Relaxed structures from a DFT study of an O vacancy in a stack of amorphous Al2O3 between Mo(110) electrodes with 6.2 more O per nm²

They can include metastable forms and reference structures, such as a clean host or a free molecule. Learned potentials proposed many of the starting structures, and made any amorphous part.

A periodic cell (Al66Mo80O112), relaxed in r2SCAN:
258
Lattice="10.3305 0 0 -0.961 10.8722 0 -0.2995 -0.2662 28.168" pbc="T T T"
Mo 1.131 5.312 0.002
Mo 8.842 5.778 0.005
Mo 6.879 1.086 0.149
Mo 4.254 1.673 0.135
Mo 6.528 3.796 0.086
Mo 4.093 4.418 0.06
Mo 0.975 7.856 0.072
Mo 3.422 9.924 0.125
Mo 0.861 10.611 0.143
Mo 3.566 7.219 0.205
Mo 7.282 10.151 2.147
Mo 2.941 0.724 2.247
Mo 7.96 2.006 2.24
Mo 2.677 3.436 2.181
Mo 0.031 4.074 2.201
Mo 7.716 4.762 2.193
Mo 2.432 6.136 2.214
Mo -0.203 6.858 2.234
Mo 7.478 7.502 2.176
Mo 4.849 8.149 2.223
Mo -0.446 9.554 2.171
Mo 0.294 1.381 2.263
Mo 5.327 2.702 2.299
Mo 5.08 5.444 2.283
Mo 2.19 8.883 2.324
Mo 4.632 10.824 2.279
Mo 9.411 0.367 4.438
Mo 6.301 6.471 4.423
Mo 1.005 7.845 4.436
Mo 8.679 8.534 4.437
Mo 6.816 1.031 4.486
Mo 4.139 1.721 4.485
Mo 1.485 2.409 4.459
Mo 9.173 3.101 4.464
Mo 6.548 3.737 4.479
Mo 3.884 4.448 4.455
Mo 1.236 5.138 4.455
Mo 8.928 5.8 4.454
Mo 3.646 7.171 4.478
Mo 6.053 9.205 4.473
Mo 3.424 9.879 4.479
Mo 0.757 10.555 4.471
Mo 5.067 5.429 6.642
Mo 7.486 7.534 6.634
Mo -0.434 9.563 6.614
Mo 2.959 0.684 6.724
Mo 0.286 1.391 6.685
Mo 7.993 2.03 6.729
Mo 5.367 2.705 6.677
Mo 2.681 3.411 6.67
Mo 0.024 4.1 6.713
Mo 7.71 4.775 6.675
Mo 2.441 6.121 6.669
Mo -0.222 6.825 6.698
Mo 4.877 8.135 6.716
Mo 2.226 8.846 6.713
Mo 5.63 -0.031 6.797
Mo 7.268 10.22 6.752
Mo 4.143 1.669 8.847
Mo 3.973 4.281 8.841
Mo 1.321 5.115 8.85
Mo 8.832 5.92 8.767
Mo 6.181 6.234 8.788
Mo 1 7.946 8.793
Mo 9.597 0.372 8.899
Mo 1.512 2.34 8.901
Mo 9.191 3.274 8.907
Mo 6.642 3.601 8.937
Mo 8.846 8.637 8.875
Mo 0.851 10.528 8.9
Mo 6.789 1.01 9.03
Mo 3.589 7.134 9.037
Mo 6.109 8.916 8.961
Mo 3.539 9.724 8.954
O 7.433 7.531 10.084
O 4.996 0.417 10.24
O 2.569 1.126 10.234
O 2.298 3.875 10.233
O -0.31 4.999 10.17
O 1.731 6.671 10.228
O -0.099 2.159 10.33
O 4.57 5.763 10.261
O 6.961 10.5 10.257
O 4.57 8.559 10.497
O 6.506 4.285 10.974
Al 0.176 6.563 11.306
Al 3.68 0.401 11.563
O 7.224 1.567 11.797
Al 2.688 3.285 11.795
Al 5.277 5.266 11.813
Al 7.578 7.354 11.834
Al 8.13 0.105 11.984
O 3.952 2.105 12.12
Al -0.12 2.237 12.094
Al 7.332 3.221 12.083
O 0.365 8.234 12.09
O 8.868 6.262 12.176
Al 4.577 8.26 12.308
O 9.861 0.513 12.379
O 5.903 6.891 12.35
O 8.017 8.986 12.418
O 1.291 10.473 12.429
Al -0.432 9.833 12.527
O 9.011 3.474 12.607
O 3.071 7.347 12.559
O 3.738 10.042 12.592
O 3.677 4.619 12.654
O 0.865 5.582 12.687
Al 1.944 8.797 12.739
O 1.381 2.818 12.914
O 6.098 3.964 13.346
Al 2.462 5.876 13.346
Al 9.561 5.031 13.379
Al 4.662 2.844 13.528
O 6.575 10.569 13.709
Al 4.806 10.647 14.003
O 4.874 8.608 14.135
O 5.609 1.566 14.246
Al 7.789 9.385 14.178
O -0.796 9.621 14.4
O 8.163 5.43 14.526
O 1.835 8.458 14.46
Al 1.727 3.349 14.726
O 3.388 2.663 14.791
O 0.082 4.208 14.826
Al 6.806 4.349 14.946
O 2.258 5.223 15.014
O 7.285 8.013 15.151
O -0.184 7.03 15.424
Al 5.533 7.536 15.38
O 3.867 10.654 15.542
O 8.032 3.086 15.585
O 5.831 5.791 15.632
Al 0.319 8.792 15.556
Al 3.078 9.099 15.574
Al 8.419 6.718 15.654
Al 4.603 1.667 15.784
Al 0.871 5.762 16.146
O 0.973 2.423 16.239
Al 9.686 3.344 16.227
O 5.59 3.378 16.204
O 4.05 7.841 16.381
O 1.646 9.693 16.416
Al 7.065 2.763 17.037
O -0.373 4.817 17.242
O 3.629 1.662 17.333
Al 5.574 5.045 17.292
O -0.467 8.963 17.32
O 7.205 9.79 17.253
O 1.753 6.686 17.448
O 8.162 6.808 17.385
O 6.212 1.161 17.506
Al 1.889 1.808 17.632
O 8.592 2.008 17.798
Al 3.647 6.864 17.823
O 7.189 4.373 17.86
O 3.849 4.965 17.896
Al 8.231 8.535 17.868
Al 7.77 0.371 17.976
Al 1.138 9.716 18.028
O 5.506 6.704 18.118
Al 4.682 0.805 18.482
Al 8.744 5.444 18.543
O 1.454 0.382 18.576
O 2.97 10.146 18.753
O 1.766 3.05 18.893
Al 1.243 7.039 19.151
Al 2.97 4.297 19.258
O 3.134 7.65 19.36
O -0.475 6.73 19.498
Al 8.268 2.392 19.577
O 7.545 8.286 19.566
O 1.004 8.895 19.616
O 7.81 0.645 19.745
Al 6.277 6.962 19.654
O 9.456 3.655 19.781
O 2.014 5.601 20.006
O 7.584 5.814 20.045
O 5.12 1.291 20.075
Al 0.643 2.884 20.23
O 6.882 3.135 20.298
Al 0.345 10.586 20.337
Al 2.898 9.316 20.393
O 0.261 1.177 20.625
O 3.792 3.669 20.639
Al 8.939 7.822 20.624
O 5.006 6.589 20.803
Al 6.448 0.346 20.946
Al 3.226 6.596 20.936
O -0.971 9.572 21.149
Al 7.397 4.529 21.208
O 4.59 9.666 21.169
Al 5.213 2.749 21.277
O 2.755 -0.155 21.372
Al 9.425 0.292 21.749
O 2.536 8.044 21.731
O 1.153 3.497 21.829
O 6.864 10.378 22.006
O 6.186 1.538 22.245
O 8.891 2.011 22.208
O 5.945 4.429 22.188
O 8.784 4.633 22.321
Al 2.872 3.844 22.416
O 3.382 5.558 22.408
O 8.949 7.418 22.35
Al 5.7 9.146 22.525
Al 5.164 5.971 22.593
O 3.806 2.31 22.69
Al -0.389 3.366 22.724
O 6.155 7.483 22.782
Al 3.193 0.63 22.945
O 0.031 -0.013 23.279
Al 7.502 1.944 23.271
Al -1.029 9.01 23.273
Al 8.872 6.003 23.423
Al 2.165 8.414 23.395
O 2.875 9.998 23.725
O 0.482 8.393 23.916
O 0.099 2.799 24.291
O 0.011 5.573 24.284
O 5.382 9.244 24.277
O 2.295 1.222 24.408
O 7.251 3.293 24.35
O 2.616 4.026 24.427
O 5.035 5.896 24.446
O 7.927 8.934 24.434
O 7.523 6.097 24.49
O 7.502 0.846 24.612
Al 0.555 1.069 24.623
O 2.534 7.202 24.608
Al 6.551 7.667 24.642
Al 6.378 4.742 25.045
Al 3.592 2.455 25.128
Al 4.079 10.145 25.058
O 4.891 1.035 25.216
Al 0.857 4.175 25.231
Al 3.351 5.699 25.191
Al 0.777 7.007 25.218
Al 7.487 10.434 25.322
Al 6.339 2.094 25.46
O 5.09 3.454 25.458
O 9.983 0.276 25.894
O 1.572 5.562 26.155
O 6.564 7.709 26.502
O -0.268 7.756 26.453
O 4.094 9.303 26.568
O 2.954 2.577 26.841
O 0.305 3.405 26.795
O 6.941 4.924 26.811
O 4.08 5.758 26.848
O 6.723 10.405 26.938
O 7.243 2.281 26.96
Mo 8.339 7.858 27.901
Mo 5.872 6.298 28.013
Mo 5.673 8.896 28.035
Mo 9.38 0.233 28.083
Mo 1.323 2.151 28.155
Mo 9.092 2.619 28.157

A periodic cell (Al66Mo80O112), relaxed in r2SCAN:
258
Lattice="10.3305 0 0 -0.961 10.8722 0 -0.2995 -0.2662 28.168" pbc="T T T"
Mo 1.096 5.312 0.002
Mo 8.81 5.782 0.011
Mo 4.214 1.679 0.134
Mo 6.492 3.798 0.086
Mo 4.052 4.425 0.065
Mo 0.94 7.859 0.076
Mo 3.382 9.932 0.127
Mo 0.821 10.616 0.139
Mo 6.841 1.089 0.15
Mo 3.527 7.222 0.206
Mo 2.9 0.732 2.249
Mo 7.919 2.011 2.242
Mo 2.634 3.443 2.183
Mo -0.01 4.078 2.206
Mo 7.673 4.77 2.194
Mo 2.388 6.145 2.22
Mo -0.246 6.863 2.236
Mo 7.436 7.509 2.18
Mo 4.807 8.155 2.225
Mo -0.485 9.56 2.173
Mo 7.24 10.159 2.15
Mo 0.253 1.386 2.261
Mo 5.286 2.708 2.299
Mo 5.038 5.45 2.282
Mo 2.147 8.89 2.326
Mo 4.59 10.829 2.279
Mo 9.367 0.372 4.439
Mo 6.251 6.478 4.426
Mo 0.956 7.859 4.444
Mo 8.632 8.541 4.438
Mo 6.767 1.04 4.489
Mo 4.096 1.727 4.487
Mo 1.441 2.416 4.46
Mo 9.127 3.109 4.462
Mo 6.502 3.746 4.479
Mo 3.84 4.451 4.456
Mo 1.186 5.15 4.458
Mo 8.881 5.811 4.459
Mo 3.6 7.176 4.475
Mo 6.005 9.212 4.476
Mo 3.379 9.884 4.479
Mo 0.71 10.564 4.475
Mo 5.015 5.434 6.642
Mo 7.436 7.548 6.634
Mo -0.486 9.586 6.637
Mo 2.91 0.691 6.726
Mo 0.239 1.407 6.682
Mo 7.942 2.035 6.722
Mo 5.316 2.708 6.693
Mo 2.632 3.42 6.657
Mo -0.028 4.111 6.713
Mo 7.658 4.786 6.678
Mo 2.386 6.126 6.666
Mo -0.281 6.844 6.709
Mo 4.816 8.14 6.719
Mo 2.167 8.849 6.713
Mo 5.582 -0.03 6.797
Mo 7.213 10.224 6.75
Mo 4.085 1.67 8.84
Mo 1.28 5.123 8.847
Mo 8.757 5.944 8.763
Mo 6.11 6.234 8.783
Mo 0.927 7.972 8.797
Mo 9.566 0.432 8.892
Mo 1.481 2.366 8.896
Mo 9.131 3.294 8.91
Mo 6.597 3.596 8.94
Mo 3.893 4.289 8.866
Mo 8.759 8.698 8.894
Mo 0.848 10.545 8.923
Mo 6.774 0.997 9.027
Mo 3.53 7.132 9.049
Mo 6.043 8.889 8.958
Mo 3.459 9.737 8.953
O -0.379 4.984 10.148
O 7.404 7.502 10.08
O 4.986 0.427 10.197
O 1.64 6.681 10.225
O 6.957 10.448 10.237
O -0.154 2.159 10.309
O 2.253 3.908 10.252
O 4.542 5.753 10.259
O 2.527 1.307 10.434
O 4.462 8.542 10.483
O 6.43 4.187 10.971
Al 0.083 6.481 11.288
Al 3.793 0.303 11.602
Al 2.647 2.844 11.581
O 7.238 1.489 11.821
Al 5.249 5.233 11.819
Al 7.527 7.335 11.84
Al 8.132 0.007 11.991
Al -0.17 2.206 12.08
Al 7.274 3.156 12.108
O 0.216 8.163 12.067
O 4.04 1.984 12.211
O 8.787 6.201 12.168
O 9.876 0.464 12.34
O 5.857 6.886 12.327
Al 4.538 8.269 12.341
O 7.927 8.983 12.428
O 1.392 10.301 12.382
O 3.033 7.277 12.509
Al -0.421 9.818 12.518
O 8.965 3.436 12.586
O 3.997 10.116 12.565
O 3.716 4.524 12.664
O 0.811 5.552 12.672
Al 1.8 8.568 12.711
O 1.377 2.715 12.856
Al 2.458 5.734 13.266
O 6.114 4.003 13.351
Al 9.52 4.981 13.379
Al 4.595 2.957 13.537
O 6.612 10.582 13.793
Al 5.827 -0.031 13.982
O 4.76 8.491 14.18
Al 7.798 9.367 14.215
O 5.645 1.715 14.292
O 1.83 8.401 14.437
O -0.772 9.583 14.379
O 8.17 5.407 14.553
Al 1.689 3.29 14.683
O 3.353 2.655 14.809
O 0.047 4.106 14.768
Al 6.806 4.33 14.965
O 2.218 5.172 14.972
O 7.277 7.986 15.159
O -0.173 7.006 15.429
Al 5.525 7.495 15.411
Al 3.17 9.066 15.459
O 3.868 10.693 15.46
O 8.015 3.064 15.603
Al 0.363 8.764 15.562
O 5.841 5.763 15.663
Al 8.431 6.701 15.667
Al 4.586 1.698 15.781
Al 0.899 5.754 16.149
O 0.963 2.387 16.24
Al 9.683 3.315 16.219
O 5.576 3.38 16.27
O 4.074 7.853 16.433
O 1.733 9.619 16.398
Al 7.065 2.747 17.06
O -0.358 4.8 17.216
O 3.637 1.649 17.341
Al 5.585 5.025 17.323
O -0.423 8.956 17.305
O 7.259 9.793 17.258
O 8.185 6.802 17.397
O 6.233 1.137 17.529
O 1.772 6.658 17.458
Al 1.895 1.801 17.63
O 8.605 2 17.813
Al 3.664 6.861 17.841
O 7.214 4.36 17.887
O 3.859 4.96 17.923
Al 8.275 8.53 17.872
Al 7.795 0.359 17.993
Al 1.211 9.709 18.008
O 5.524 6.685 18.139
Al 4.699 0.801 18.487
Al 8.761 5.427 18.544
O 1.48 0.362 18.561
O 2.995 10.142 18.767
O 1.772 3.041 18.896
Al 1.255 7.034 19.153
Al 2.971 4.291 19.272
O 3.144 7.642 19.376
O -0.462 6.724 19.501
Al 8.272 2.395 19.585
O 7.558 8.286 19.566
O 1.026 8.89 19.605
Al 6.291 6.962 19.666
O 7.824 0.643 19.766
O 9.463 3.658 19.786
O 2.018 5.595 20.021
O 5.126 1.293 20.084
O 7.602 5.822 20.066
Al 0.646 2.874 20.229
O 6.886 3.135 20.314
Al 0.35 10.57 20.316
Al 2.9 9.31 20.402
O 0.265 1.165 20.612
Al 8.939 7.805 20.628
O 3.788 3.658 20.659
O 5.015 6.588 20.817
Al 3.23 6.593 20.945
Al 6.45 0.344 20.956
O -0.965 9.561 21.14
Al 7.398 4.531 21.219
O 4.588 9.668 21.186
Al 5.218 2.746 21.286
O 2.75 -0.16 21.374
Al 9.425 0.28 21.735
O 2.536 8.039 21.742
O 1.155 3.484 21.831
O 6.865 10.371 22.018
O 8.896 2.004 22.207
O 5.946 4.43 22.201
O 6.187 1.537 22.258
O 8.783 4.626 22.333
Al 2.872 3.839 22.416
O 3.383 5.555 22.419
O 8.939 7.414 22.359
Al 5.695 9.149 22.541
Al 5.162 5.972 22.602
O 3.801 2.306 22.72
Al -0.387 3.358 22.722
O 6.145 7.486 22.802
Al 3.177 0.623 22.948
O 0.021 -0.022 23.279
Al 7.508 1.946 23.275
Al -1.04 9.005 23.28
Al 8.863 5.998 23.431
Al 2.155 8.41 23.402
O 2.865 9.994 23.733
O 0.472 8.391 23.925
O 0.089 2.795 24.295
O 0.002 5.573 24.291
O 5.381 9.254 24.296
O 2.279 1.213 24.414
O 7.244 3.292 24.358
O 2.6 4.029 24.434
O 7.92 8.927 24.447
O 5.028 5.898 24.457
O 7.516 6.093 24.502
O 7.494 0.851 24.617
Al 0.538 1.061 24.625
O 2.52 7.198 24.618
Al 6.543 7.662 24.653
Al 6.366 4.738 25.047
Al 3.576 2.452 25.121
Al 4.064 10.143 25.067
O 4.876 1.03 25.232
Al 0.842 4.174 25.234
Al 3.34 5.695 25.19
Al 0.763 7.006 25.225
Al 7.463 10.427 25.324
Al 6.324 2.092 25.455
O 5.075 3.452 25.457
O 9.959 0.273 25.899
O 1.55 5.56 26.169
O 6.539 7.712 26.513
O -0.294 7.752 26.458
O 4.06 9.295 26.576
O 2.924 2.582 26.838
O 0.27 3.412 26.797
O 6.913 4.928 26.819
O 4.054 5.762 26.855
O 6.691 10.407 26.939
O 7.212 2.284 26.966
Mo 8.304 7.869 27.909
Mo 5.84 6.3 28.02
Mo 5.639 8.899 28.041
Mo 9.344 0.238 28.084
Mo 1.288 2.157 28.154
Mo 9.056 2.629 28.16

A periodic cell (Al66Mo80O112), relaxed in r2SCAN:
258
Lattice="10.3305 0 0 -0.961 10.8722 0 -0.2995 -0.2662 28.168" pbc="T T T"
Mo 1.629 2.431 0.012
Mo 9.39 2.956 0.023
Mo 6.519 3.809 0.022
Mo 4.105 4.495 0
Mo 8.809 5.804 0.04
Mo 0.987 7.785 0.005
Mo 6.9 1.105 0.118
Mo 4.27 1.659 0.112
Mo 1.069 5.248 0.107
Mo 3.44 9.919 0.066
Mo 0.841 10.596 0.102
Mo 3.593 7.225 0.186
Mo -0.436 9.553 2.134
Mo 7.284 10.16 2.135
Mo 2.958 0.702 2.222
Mo 7.96 2.005 2.22
Mo 2.695 3.425 2.182
Mo 7.706 4.772 2.195
Mo 2.445 6.128 2.225
Mo -0.207 6.868 2.233
Mo 7.469 7.508 2.179
Mo 4.855 8.155 2.202
Mo 0.307 1.384 2.253
Mo 5.335 2.708 2.263
Mo 0.019 4.067 2.258
Mo 5.085 5.431 2.255
Mo 2.172 8.863 2.277
Mo 4.638 10.811 2.257
Mo 9.421 0.362 4.422
Mo 3.907 4.433 4.448
Mo 6.307 6.477 4.419
Mo 1.013 7.85 4.42
Mo 8.686 8.539 4.438
Mo 6.824 1.031 4.473
Mo 4.16 1.706 4.469
Mo 1.507 2.399 4.455
Mo 9.184 3.103 4.461
Mo 6.557 3.73 4.468
Mo 1.248 5.145 4.46
Mo 8.931 5.805 4.471
Mo 3.657 7.163 4.46
Mo 6.063 9.202 4.465
Mo 3.441 9.869 4.469
Mo 0.772 10.55 4.456
Mo 5.078 5.418 6.635
Mo 7.495 7.541 6.627
Mo -0.431 9.563 6.617
Mo 2.981 0.671 6.717
Mo 0.303 1.396 6.667
Mo 8.001 2.019 6.723
Mo 5.391 2.683 6.687
Mo 2.703 3.398 6.653
Mo 0.04 4.098 6.712
Mo 7.72 4.784 6.683
Mo 2.449 6.117 6.662
Mo -0.218 6.84 6.716
Mo 4.878 8.123 6.711
Mo 2.229 8.828 6.716
Mo 7.258 10.228 6.749
Mo 4.678 10.806 6.792
Mo 8.836 5.949 8.767
Mo 6.162 6.216 8.8
Mo 0.991 7.968 8.806
Mo 9.687 0.466 8.879
Mo 4.215 1.631 8.858
Mo 1.584 2.362 8.901
Mo 9.231 3.305 8.907
Mo 6.651 3.594 8.928
Mo 3.957 4.27 8.854
Mo 1.353 5.118 8.858
Mo 8.786 8.732 8.896
Mo 6.061 8.817 8.949
Mo 0.903 10.536 8.883
Mo 3.558 9.707 8.975
Mo 3.586 7.105 9.067
Mo 6.876 1.099 9.156
O 7.488 7.429 10.049
O -0.294 4.984 10.129
O 2.638 1.122 10.209
O 1.737 6.669 10.237
O 7.099 10.355 10.15
O 5.025 0.363 10.271
O -0.036 2.169 10.29
O 2.327 3.854 10.254
O 4.594 5.708 10.263
O 4.549 8.502 10.532
O 6.537 4.237 10.953
Al 0.236 6.553 11.37
O 7.284 1.51 11.481
Al 3.712 0.4 11.607
Al 2.731 3.279 11.842
Al 5.292 5.174 11.847
Al 7.595 7.271 11.822
Al 8.155 0.019 11.886
Al -0.08 2.195 12.067
Al 7.315 3.128 12.069
O 8.925 6.22 12.131
O 0.442 8.228 12.089
O 3.999 2.094 12.163
O 9.871 0.472 12.255
O 5.922 6.812 12.309
O 8.023 8.935 12.31
Al 4.614 8.17 12.401
O 1.292 10.493 12.371
O 9.005 3.389 12.548
Al -0.4 9.817 12.466
O 3.671 4.626 12.645
O 3.686 9.941 12.616
O 0.89 5.524 12.699
O 3.071 7.335 12.712
Al 2.009 8.851 12.805
O 1.405 2.76 12.901
O 6.072 3.863 13.306
Al 9.568 4.934 13.371
Al 2.482 5.81 13.399
O 6.565 10.558 13.57
Al 4.687 2.696 13.675
Al 7.763 9.345 14.058
Al 4.77 10.478 14.073
O 5.051 8.608 14.159
O 5.614 1.383 14.281
O -0.824 9.646 14.273
O 8.148 5.411 14.405
O 1.729 8.646 14.521
Al 1.736 3.245 14.774
O 0.079 4.118 14.813
O 3.382 2.52 14.868
Al 6.773 4.377 14.916
O 2.255 5.127 15.029
O 7.408 7.99 15.066
O 8.005 3.108 15.42
O -0.198 6.981 15.431
Al 0.16 8.744 15.454
O 3.672 10.509 15.548
Al 8.391 6.63 15.609
O 5.897 5.901 15.657
Al 5.614 7.758 15.666
Al 2.824 9.047 15.848
Al 4.693 1.498 15.959
O 5.566 3.433 16.068
Al 0.805 5.621 16.11
O 0.976 2.345 16.232
Al 9.617 3.209 16.26
O 3.887 7.746 16.358
O 1.349 9.32 16.775
Al 7.126 2.675 16.896
O 6.219 1.162 17
O 6.264 9.11 17.026
O 9.18 9.162 17.005
O -0.434 4.763 17.161
Al 5.571 4.984 17.224
O 8.087 6.698 17.333
O 1.713 6.456 17.443
O 3.514 1.397 17.457
O 8.779 2.176 17.582
Al 1.787 1.725 17.669
Al 7.745 8.396 17.698
O 7.121 4.272 17.795
Al 3.567 6.723 17.777
O 3.849 4.842 17.895
Al 5.556 10.509 17.905
Al 0.191 9.609 17.993
O 5.412 6.651 18.131
Al 8.676 5.287 18.496
O 1.197 0.343 18.635
Al 4.301 0.409 18.755
O 1.673 3.003 18.916
Al 1.131 6.861 19.076
Al 2.965 4.168 19.231
O 7.543 0.328 19.268
Al 8.457 1.935 19.297
O 2.979 7.61 19.293
O -0.531 6.457 19.481
O 7.552 8.233 19.499
O 0.347 8.65 19.462
Al 6.26 6.88 19.644
O 9.262 3.841 19.708
O 2.283 10.281 19.794
O 7.458 5.679 19.918
O 5.081 1.338 19.99
O 2.035 5.495 20.021
Al 0.422 3.046 20.164
O 9.931 1.444 20.297
O 7.15 2.755 20.25
Al 3.33 9.024 20.339
Al 9.155 7.938 20.402
Al 0.617 10.576 20.407
O 3.807 3.529 20.639
Al 6.473 0.384 20.765
O 4.911 6.633 20.775
Al 7.75 4.3 20.923
Al 5.457 2.793 21.02
Al 3.15 6.492 20.995
O 4.764 9.617 21.153
O -0.866 9.783 21.262
O 2.575 8.048 21.727
Al 9.509 0.471 21.797
O 2.064 0.647 21.777
O 1.11 3.489 21.778
O 6.116 4.375 21.864
O 6.926 10.551 21.904
O 6.054 1.52 22.193
Al 2.891 3.756 22.197
O 9.071 7.527 22.192
O 8.879 4.696 22.281
O 8.922 2.092 22.445
O 3.437 5.447 22.432
Al 5.326 5.894 22.434
Al 5.904 9.187 22.467
O 6.274 7.475 22.677
Al -0.357 3.441 22.815
Al -0.993 9.146 23.136
Al 3.003 0.833 23.199
Al 7.385 1.926 23.221
O 3.655 2.532 23.202
Al 8.923 6.124 23.284
O -0.102 0.115 23.444
Al 2.199 8.511 23.396
O 2.854 10.133 23.675
O 0.502 8.549 23.895
O 5.364 9.213 24.173
O 7.123 3.295 24.302
O 0.032 5.764 24.284
O 5.151 5.886 24.322
O 7.923 8.984 24.324
O 0.151 3 24.401
O 7.61 6.126 24.441
O 7.38 0.834 24.601
O 2.506 7.263 24.622
Al 6.608 7.675 24.558
Al 0.476 1.233 24.73
O 2.207 1.271 24.744
O 2.562 4.291 24.864
Al 3.497 5.824 25.047
Al 4.143 10.25 24.961
Al 6.458 4.784 25.051
Al 3.537 2.639 25.153
Al 0.678 7.233 25.224
Al 7.509 10.488 25.25
O 4.847 1.115 25.287
Al 0.822 4.428 25.352
Al 6.301 2.136 25.474
O 5.119 3.553 25.685
O 9.895 0.409 25.979
O 6.588 7.732 26.45
O 1.183 5.946 26.461
O -0.378 8.061 26.467
O 4.131 9.416 26.501
O 7.018 4.978 26.808
O 4.06 5.866 26.762
O 7.291 2.301 26.941
O 0.343 3.466 26.85
O 6.748 10.404 26.909
O 2.977 2.622 26.953
Mo 8.375 7.918 27.89
Mo 5.877 6.354 27.968
Mo 5.676 8.92 27.98
Mo 9.374 0.254 28.073
